Relaxed structures: In0.75Ga0.25As/In0.3125Al0.6875As0.625Sb0.375 on In0.25Al0.75As(001)

Each layer is strained to the substrate's lattice, and an alloy is one quasirandom cell.

Bulk In0.3125Al0.6875As0.625Sb0.375, strained in its (001) plane (11 Al, 10 As, 5 In and 6 Sb atoms), relaxed in r2SCAN+rVV10:
32
Lattice="8.1614 0 0 0 8.1614 0 0 0 12.3419" pbc="T T T"
Al 4.052 4.213 0.553
Al 0.034 4.082 0.684
Al 4.058 8.033 0.787
In 0.018 8.139 0.891
Sb 6.093 4.111 2.161
Sb 2.073 4.211 2.27
As 5.987 8.103 2.295
As 2.169 8.017 2.389
In 2.127 1.989 3.876
In 6.025 1.989 3.878
In 6.139 6.144 4.004
Al 2.044 6.178 4.012
As 3.993 6.038 5.473
Sb 8.156 2.02 5.618
As 4.077 2.144 5.563
As 0.102 6.147 5.554
Al 4.066 4.114 6.979
In 4.071 8.151 6.988
Al 0.015 4.209 7.08
Al 0.012 8.037 7.112
As 6.075 4.138 8.439
As 2.086 4.124 8.461
As 1.986 8.124 8.546
As 6.176 8.117 8.532
Al 2.055 2.05 9.822
Al 6.105 2.055 9.825
Al 2.149 6.118 9.941
Al 6.005 6.119 9.943
Sb 0.01 2.067 11.422
Sb -0.001 6.079 11.41
Sb 4.067 1.987 11.499
As 4.073 6.185 11.465

A superlattice of the two layers (15 Al, 39 As, 5 Ga, 28 In and 9 Sb atoms), relaxed in r2SCAN:
96
Lattice="8.1614 0 0 0 8.1614 0 0 0 37.0868" pbc="T T T"
Ga 4.054 4.124 0.751
In 0.029 4.18 0.813
In 4.059 8.141 0.771
In 0.029 8.072 0.897
As 5.999 4.132 2.237
As 2.168 4.121 2.307
As 2.093 8.128 2.443
As 6.079 8.126 2.377
In 2.107 2.078 3.922
In 6.056 2.082 3.861
In 2.134 6.089 4.023
In 6.035 6.09 3.954
As 8.143 2.061 5.384
As 8.137 6.11 5.453
As 4.101 2.052 5.605
As 4.12 6.117 5.712
Ga 4.102 0.04 7.035
In 8.126 0.031 7.001
Ga 4.103 4.048 7.038
In 8.128 4.058 7.011
As 2.127 4.074 8.437
As 2.131 0.006 8.457
As 6.024 3.987 8.537
As 6.014 0.102 8.559
In 2.084 2.055 10.045
Ga 6.056 2.063 10.034
In 2.101 6.104 10.038
In 6.067 6.109 10.039
As 8.05 2.053 11.441
As 4.173 2.127 11.599
As 0.001 6.113 11.552
As 4.087 6.019 11.707
In 4.108 0.022 13.127
In 8.124 0.037 13.078
Ga 4.107 4.043 13.125
In 8.132 4.046 13.119
As 2.024 0.026 14.641
As 2.145 4.032 14.576
As 6.012 4.049 14.647
As 6.129 0.02 14.725
In 2.074 6.103 16.163
In 6.081 6.102 16.243
In 2.09 2.036 16.251
In 6.067 2.047 16.325
As 0.03 2.076 17.821
As 0.023 6.059 17.752
As 4.049 6.166 17.867
As 4.041 1.984 17.981
Al 0.043 4.091 19.141
Al 4.038 4.117 19.188
In 0.027 8.123 19.377
Al 4.05 8.105 19.392
Sb 6.141 4.103 20.686
Sb 2.018 4.205 20.82
As 6.018 8.118 20.825
As 2.141 8.031 20.936
In 2.094 1.992 22.421
In 6.063 1.995 22.41
In 6.145 6.144 22.511
Al 2.037 6.181 22.535
As 3.997 6.036 23.974
As 4.083 2.147 24.056
As 0.099 6.148 24.066
Sb 8.155 2.02 24.175
Al 4.07 4.113 25.475
In 4.077 8.153 25.481
Al 0.018 4.22 25.592
Al 0.013 8.026 25.626
As 6.079 4.14 26.93
As 2.09 4.125 26.951
As 1.991 8.12 27.035
As 6.178 8.114 27.025
Al 2.053 2.049 28.299
Al 6.117 2.056 28.303
Al 2.147 6.117 28.42
Al 6.015 6.116 28.423
Sb 4.074 1.988 29.949
Sb 0.015 2.066 29.902
Sb 0.003 6.075 29.897
As 4.078 6.184 29.914
Al 4.059 4.215 31.325
Al 0.038 4.076 31.509
Al 4.07 8.03 31.554
In 0.023 8.14 31.715
Sb 6.074 4.113 32.951
Sb 2.106 4.214 33.052
As 5.967 8.1 33.079
As 2.208 8.014 33.161
In 2.192 1.985 34.638
In 5.944 1.988 34.654
In 6.107 6.145 34.79
Al 2.091 6.181 34.782
Sb 8.154 2.006 36.25
As 0.12 6.167 36.214
As 3.992 6.047 36.316
As 4.061 2.135 36.426
